Relaxed surfaces of Mg2GeCu3 (P63/mmc)

Miller indices refer to the conventional cell with roughly a = 5.0 Å, c = 8.0 Å. A slab's termination, or an adsorbate's site, needn't be the most stable one. Unless it was free, the lattice is the bulk crystal's, which may come from another functional.

A (10-12) slab (24 Cu, 8 Ge and 16 Mg atoms), relaxed in r2SCAN:
48
Lattice="5.0095 0 0 0 11.7991 0 0 0 25.8392" pbc="T T F"
Mg 0 3.024 7.421
Cu 1.241 0.461 7.84
Cu 3.768 0.461 7.84
Mg 2.505 9.74 7.986
Ge 2.505 2.422 8.305
Cu 0 5.81 8.265
Ge 0 8.12 8.358
Cu 0 10.504 8.902
Mg 2.505 6.741 9.082
Cu 1.23 4.16 9.507
Cu 3.78 4.16 9.507
Mg 0 1.555 9.972
Mg 2.505 11.619 10.167
Cu 1.266 8.908 10.461
Cu 3.744 8.908 10.461
Cu 2.505 2.485 10.933
Mg 0 6.397 10.87
Ge 2.505 4.965 11.441
Ge 0 10.835 11.402
Cu 2.505 7.408 11.945
Mg 0 3.576 12.082
Cu 1.281 0.937 12.424
Cu 3.729 0.937 12.424
Mg 2.505 10.095 12.771
Mg 0 8.389 13.068
Cu 1.224 5.747 13.415
Cu 3.786 5.747 13.415
Mg 2.505 3.109 13.758
Cu 0 11.075 13.895
Ge 0 1.719 14.398
Ge 2.505 7.648 14.438
Cu 0 4.199 14.906
Mg 2.505 0.288 14.969
Cu 1.239 9.576 15.378
Cu 3.771 9.576 15.378
Mg 0 6.865 15.672
Mg 2.505 5.13 15.867
Cu 1.275 2.525 16.332
Cu 3.735 2.525 16.332
Mg 0 11.742 16.758
Cu 2.505 7.98 16.938
Ge 0 4.262 17.534
Ge 2.505 10.363 17.481
Cu 2.505 0.874 17.574
Mg 0 8.744 17.853
Cu 1.263 6.224 17.999
Cu 3.746 6.224 17.999
Mg 2.505 3.661 18.418

A (0001) slab (12 Cu, 4 Ge and 8 Mg atoms), relaxed in r2SCAN with the first 8 atoms held:
24
Lattice="5.0095 0 0 -2.5048 4.3384 0 0 0 28.8155" pbc="T T F"
Mg 0 2.892 12.654
Ge 0 0 13.157
Mg 2.505 1.446 13.66
Cu 0 1.48 15.156
Cu -1.223 3.598 15.156
Cu 1.223 3.598 15.156
Mg 2.505 1.446 16.652
Ge 0 0 17.155
Cu 0 1.493 7.285
Cu -1.212 3.592 7.285
Cu 1.212 3.592 7.285
Mg 2.505 1.446 8.474
Ge 0 0 9.186
Mg 0 2.892 9.698
Cu 1.286 0.743 11.158
Cu 3.723 0.743 11.158
Cu 2.505 2.853 11.158
Mg 0 2.892 17.631
Cu 1.263 0.729 19.177
Cu 3.747 0.729 19.177
Cu 2.505 2.88 19.177
Mg 0 2.892 20.552
Ge 0 0 21.372
Mg 2.505 1.446 21.528

A (10-10) slab (18 Cu, 6 Ge and 12 Mg atoms), relaxed in r2SCAN:
36
Lattice="5.0095 0 0 0 7.9958 0 0 0 27.3351" pbc="T T F"
Ge 0 4.046 7.246
Cu 1.245 5.937 8.028
Cu 3.764 5.937 8.028
Mg 2.505 0.439 8.534
Mg 2.505 3.502 8.459
Cu 0 2.111 8.6
Mg 0 7.549 9.971
Mg 0 4.49 10.072
Cu 2.505 6.055 10.05
Cu 1.23 1.976 10.712
Cu 3.78 1.976 10.712
Ge 2.505 0.003 11.547
Ge 2.505 3.994 11.461
Cu 1.22 5.991 12.249
Cu 3.789 5.991 12.249
Mg 0 0.477 12.944
Mg 0 3.488 12.918
Cu 2.505 2.004 12.965
Mg 2.505 4.475 14.391
Cu 0 6.002 14.37
Mg 2.505 7.486 14.417
Cu 1.284 1.993 15.086
Cu 3.725 1.993 15.086
Ge 0 4 15.788
Ge 0 7.991 15.874
Cu 1.275 5.974 16.623
Cu 3.735 5.974 16.623
Mg 2.505 0.492 17.263
Cu 0 2.057 17.285
Mg 2.505 3.552 17.365
Cu 2.505 6.109 18.735
Mg 0 4.437 18.801
Mg 0 7.5 18.876
Cu 1.26 1.939 19.307
Cu 3.75 1.939 19.307
Ge 2.505 0.048 20.089

A (10-13) slab (30 Cu, 10 Ge and 20 Mg atoms), relaxed in r2SCAN with the first 19 atoms held:
60
Lattice="5.0095 0 0 2.5048 15.275 0 0 0 25.4677" pbc="T T F"
Cu 3.728 13.255 10.747
Cu 6.291 13.255 10.747
Mg 2.505 0.597 10.895
Cu 5.01 4.4 11.495
Ge 2.505 7.882 11.702
Cu 5.01 11.364 11.909
Mg 2.505 15.167 12.509
Cu 1.282 2.509 12.657
Cu 3.728 2.509 12.657
Mg 2.505 5.154 12.788
Ge 5.01 13.671 12.837
Mg 5.01 6.913 12.887
Cu 3.787 9.559 13.018
Cu 6.232 9.559 13.018
Mg 2.505 12.176 13.166
Cu 2.505 0.704 13.766
Ge 5.01 4.185 13.973
Cu 2.505 7.667 14.18
Mg 5.01 11.47 14.78
Ge 2.504 15.2 7.249
Cu 2.505 3.529 7.672
Mg 5.009 7.421 8.103
Ge 2.503 5.802 8.154
Mg 5.009 14.497 8.182
Mg 2.505 12.597 8.279
Cu 3.745 9.926 8.413
Cu 6.274 9.926 8.412
Cu 1.271 1.626 8.476
Cu 3.737 1.626 8.476
Mg 5.009 4.263 8.57
Cu 2.504 8.028 9.166
Ge 5.009 11.752 9.255
Cu 2.505 15.08 9.754
Mg 2.504 3.586 10.264
Cu 1.244 6.167 10.372
Cu 3.766 6.167 10.373
Ge 5.009 2.113 10.553
Mg 5.01 8.887 10.597
Mg 2.505 10.667 10.67
Cu 3.73 14.052 14.893
Cu 6.289 14.052 14.895
Mg 5.01 1.422 14.965
Mg 2.505 3.202 15.075
Ge 2.506 9.97 15.115
Cu 1.264 5.901 15.304
Cu 3.746 5.901 15.303
Mg 5.01 8.441 15.388
Cu 2.505 12.312 16.155
Ge 2.504 0.318 16.408
Cu 5.01 4.046 16.511
Mg 2.505 7.8 17.089
Cu 3.801 10.431 17.122
Cu 6.219 10.431 17.122
Cu 1.237 2.14 17.246
Cu 3.773 2.141 17.246
Mg 5.009 12.841 17.31
Mg 2.505 14.794 17.272
Ge 5.011 6.271 17.518
Mg 2.505 4.642 17.571
Cu 5.009 8.543 18.002

A (11-20) slab (30 Cu, 10 Ge and 20 Mg atoms), relaxed in r2SCAN:
60
Lattice="7.9958 0 0 0 8.6767 0 0 0 26.7849" pbc="T T F"
Cu 5.997 0.555 7.388
Cu 1.999 8.122 7.388
Mg 0.436 1.502 8.268
Mg 3.562 1.502 8.268
Mg 4.434 7.175 8.268
Mg 7.56 7.175 8.268
Cu 5.997 2.884 8.425
Ge 0 4.338 8.402
Ge 3.998 4.338 8.402
Cu 1.999 5.793 8.425
Cu 1.999 3.569 9.612
Cu 5.997 5.108 9.612
Cu 5.997 0.778 9.685
Cu 1.999 7.899 9.685
Ge 0 0 10.88
Ge 3.998 0 10.88
Cu 1.999 1.477 10.878
Mg 4.47 2.896 10.859
Mg 7.524 2.896 10.859
Mg 0.472 5.781 10.859
Mg 3.526 5.781 10.859
Cu 5.997 7.199 10.878
Cu 1.999 3.584 12.1
Cu 5.997 5.093 12.1
Cu 5.997 0.746 12.186
Cu 1.999 7.93 12.186
Mg 0.496 1.449 13.392
Mg 3.502 1.449 13.392
Cu 5.997 2.873 13.392
Ge 0 4.338 13.392
Ge 3.998 4.338 13.392
Cu 1.999 5.804 13.392
Mg 4.494 7.227 13.392
Mg 7.5 7.227 13.392
Cu 5.997 0.746 14.598
Cu 1.999 7.93 14.598
Cu 1.999 3.584 14.685
Cu 5.997 5.093 14.685
Ge 0 0 15.904
Ge 3.998 0 15.904
Cu 1.999 1.477 15.907
Mg 4.47 2.896 15.926
Mg 7.524 2.896 15.926
Mg 0.472 5.781 15.926
Mg 3.526 5.781 15.926
Cu 5.997 7.199 15.907
Cu 5.997 0.778 17.1
Cu 1.999 7.899 17.1
Cu 1.999 3.569 17.173
Cu 5.997 5.108 17.173
Cu 5.997 2.884 18.36
Ge 0 4.338 18.383
Ge 3.998 4.338 18.383
Cu 1.999 5.793 18.36
Mg 0.436 1.502 18.516
Mg 3.562 1.502 18.516
Mg 4.434 7.175 18.516
Mg 7.56 7.175 18.516
Cu 5.997 0.555 19.396
Cu 1.999 8.122 19.396

A (20-23) slab (42 Cu, 14 Ge and 28 Mg atoms), relaxed in r2SCAN with the first 29 atoms held:
84
Lattice="5.0095 0 0 2.5048 20.6186 0 0 0 27.2923" pbc="T T F"
Mg 2.505 11.88 11.72
Mg 5.01 5.261 11.927
Ge 5.01 0.724 11.964
Mg 2.505 16.807 12.001
Mg 5.01 10.187 12.207
Cu 1.282 2.742 12.652
Cu 3.728 2.742 12.652
Cu 5.01 13.019 12.691
Ge 5.01 15.504 12.805
Cu 5.01 17.989 12.919
Cu 1.223 7.647 12.958
Cu 3.787 7.647 12.958
Mg 2.505 0.202 13.403
Ge 2.505 9.665 13.646
Mg 2.505 14.201 13.609
Mg 2.505 5.128 13.683
Mg 2.505 19.128 13.89
Cu 3.787 11.682 14.334
Cu 6.232 11.682 14.334
Cu 5.01 1.341 14.374
Ge 5.01 3.825 14.487
Cu 5.01 6.31 14.601
Cu 3.728 16.587 14.641
Cu 6.291 16.587 14.641
Mg 5.01 9.142 15.085
Mg 2.505 2.522 15.292
Ge 5.01 18.605 15.329
Mg 5.01 14.068 15.366
Mg 2.505 7.449 15.572
Mg 5.01 4.073 7.417
Cu 5.008 7.119 7.932
Cu 1.246 1.604 8.196
Cu 3.765 1.604 8.197
Ge 2.504 3.628 8.36
Mg 2.504 8.154 8.566
Mg 5.011 19.742 8.712
Mg 2.507 12.977 9.038
Cu 1.238 5.549 9.273
Cu 3.773 5.548 9.273
Ge 2.509 18.193 9.312
Cu 5.011 0.027 9.51
Cu 2.506 15.875 9.511
Cu 3.75 10.435 9.696
Cu 6.271 10.435 9.696
Mg 5.01 2.997 10.133
Ge 5.011 12.446 10.108
Mg 5.01 16.911 10.194
Mg 5.01 7.955 10.344
Mg 2.505 1.308 10.593
Cu 2.507 4.066 10.951
Cu 3.74 14.397 10.971
Cu 6.281 14.398 10.971
Ge 2.506 6.565 11.122
Cu 2.505 9.039 11.238
Cu 3.77 19.288 11.272
Cu 6.252 19.287 11.272
Cu 1.24 0.04 16.019
Cu 3.768 0.041 16.018
Cu 2.505 10.243 16.039
Ge 2.505 12.72 16.194
Cu 1.278 4.925 16.314
Cu 3.73 4.925 16.313
Cu 2.504 15.266 16.336
Mg 2.504 18.021 16.702
Mg 5.009 11.42 16.958
Mg 5.009 2.402 17.095
Ge 5.009 6.892 17.101
Mg 5.009 16.336 17.165
Cu 1.264 8.904 17.694
Cu 3.746 8.904 17.694
Cu 2.502 3.449 17.774
Cu 5.009 19.308 17.78
Ge 2.504 1.135 17.988
Cu 3.776 13.802 17.993
Cu 6.242 13.802 17.991
Mg 2.505 6.368 18.251
Mg 2.503 20.193 18.595
Mg 2.505 11.14 18.858
Ge 2.505 15.717 18.91
Cu 3.769 17.73 19.101
Cu 6.25 17.73 19.101
Cu 5.011 12.339 19.442
Ge 5.01 10.021 19.475
Mg 5.01 15.24 19.888

A (11-23) slab (36 Cu, 12 Ge and 24 Mg atoms), relaxed in r2SCAN with the first 29 atoms held:
72
Lattice="8.6767 0 0 4.3384 10.9726 0 0 0 25.25" pbc="T T F"
Mg 2.892 6.193 10.677
Cu 5.819 2.655 10.789
Cu 5.078 8.121 10.81
Cu 9.417 8.161 10.768
Mg 7.231 10.089 10.901
Ge 4.338 10.455 11.245
Mg 10.123 10.822 11.59
Cu 3.598 1.777 11.723
Cu 7.937 1.817 11.68
Cu 7.197 7.283 11.702
Mg 10.123 3.745 11.814
Ge 4.338 4.111 12.158
Mg 7.231 4.478 12.502
Cu 1.48 0.939 12.614
Cu 5.078 6.446 12.593
Cu 9.417 6.405 12.636
Mg 11.569 8.374 12.726
Ge 8.677 8.74 13.071
Mg 5.784 9.106 13.415
Cu 3.598 0.102 13.505
Cu 7.937 0.062 13.548
Cu 2.858 5.568 13.527
Mg 5.784 2.03 13.639
Ge 8.677 2.396 13.983
Mg 2.892 2.762 14.327
Cu 9.417 4.731 14.418
Cu 10.157 10.197 14.44
Cu 5.078 4.69 14.461
Mg 7.231 6.658 14.552
Cu 0.781 0.839 7.447
Mg 2.753 2.734 7.409
Ge 8.59 3.013 7.479
Mg 5.841 3.492 7.974
Cu 7.962 5.284 8.103
Cu 3.664 5.314 8.23
Mg 10.128 7.22 8.21
Cu 7.155 10.801 8.262
Ge 4.27 7.577 8.436
Mg 7.166 8.024 8.608
Cu 5.052 9.837 8.894
Mg 7.253 0.803 9.027
Cu 10.147 4.374 9.008
Cu 9.309 9.851 9.079
Ge 4.468 1.236 9.235
Mg 1.427 1.611 9.847
Cu 3.625 3.53 9.853
Cu 7.964 3.481 9.924
Cu 11.509 9.021 9.872
Mg 5.794 5.594 10.002
Ge 8.645 5.857 10.32
Ge 4.315 7.007 14.893
Mg 10.145 7.285 15.188
Cu 12.309 9.367 15.3
Mg 1.434 0.265 15.382
Cu 7.171 3.827 15.368
Cu 7.949 9.314 15.366
Ge 4.473 0.625 16
Cu 4.976 2.984 16.134
Mg 7.26 1.065 16.197
Cu 5.793 8.455 16.233
Cu 9.396 2.986 16.315
Mg 2.85 4.811 16.571
Ge 8.559 5.209 16.844
Cu 2.827 2.045 16.96
Mg 5.781 5.665 17.002
Cu 7.966 7.558 17.034
Cu 3.61 7.551 17.178
Mg 10.192 9.367 17.276
Ge 4.283 9.849 17.721
Cu 0.804 1.043 17.789
Cu 10.144 6.747 17.769
Mg 7.102 10.106 17.827

A (11-22) slab (30 Cu, 10 Ge and 20 Mg atoms), relaxed in r2SCAN:
60
Lattice="8.6767 0 0 0 9.4355 0 0 0 24.9329" pbc="T T F"
Cu 2.842 0.433 7.459
Mg 7.225 1.652 8.008
Ge 4.421 2.15 8.032
Mg 5.804 6.434 7.992
Ge 8.616 6.828 8.128
Cu 0.704 9.165 8.19
Cu 3.642 4.451 8.254
Mg 2.814 7.264 8.284
Cu 5.015 9.22 8.337
Mg 1.476 2.529 8.368
Cu 8.03 4.55 8.36
Cu 5.872 3.753 9.255
Cu 7.173 8.498 9.277
Mg 1.462 5.074 10.032
Mg 2.869 0.32 10.09
Ge 0.021 0.719 10.339
Cu 3.624 3.029 10.345
Cu 7.987 3.114 10.289
Ge 4.324 5.459 10.307
Cu 5.069 7.839 10.318
Cu 0.7 7.754 10.372
Mg 5.774 1.184 10.601
Mg 7.24 5.902 10.617
Cu 1.486 2.43 11.418
Cu 2.853 7.154 11.398
Mg 5.789 3.708 12.204
Mg 7.231 8.435 12.199
Cu 7.919 1.74 12.467
Cu 3.604 1.784 12.455
Ge 0 4.116 12.466
Cu 5.073 6.448 12.478
Cu 0.758 6.492 12.466
Ge 4.338 8.834 12.466
Mg 2.888 4.524 12.729
Mg 1.446 9.233 12.734
Cu 5.824 1.078 13.535
Cu 7.191 5.802 13.515
Mg 1.437 2.33 14.316
Mg 2.903 7.048 14.332
Cu 3.608 0.393 14.615
Cu 7.976 0.478 14.561
Ge 4.353 2.774 14.626
Cu 0.69 5.118 14.644
Cu 5.053 5.203 14.588
Ge 8.656 7.513 14.594
Mg 5.807 7.913 14.843
Mg 7.215 3.159 14.901
Cu 2.805 4.479 15.678
Cu 1.504 9.17 15.655
Mg 5.862 0.968 16.649
Cu 0.647 3.683 16.573
Mg 7.201 5.703 16.565
Cu 3.662 8.448 16.596
Cu 5.035 3.781 16.679
Cu 7.973 8.503 16.743
Ge 0.06 1.405 16.805
Mg 2.873 1.799 16.941
Ge 4.256 6.082 16.901
Mg 1.451 6.58 16.925
Cu 5.834 7.799 17.474
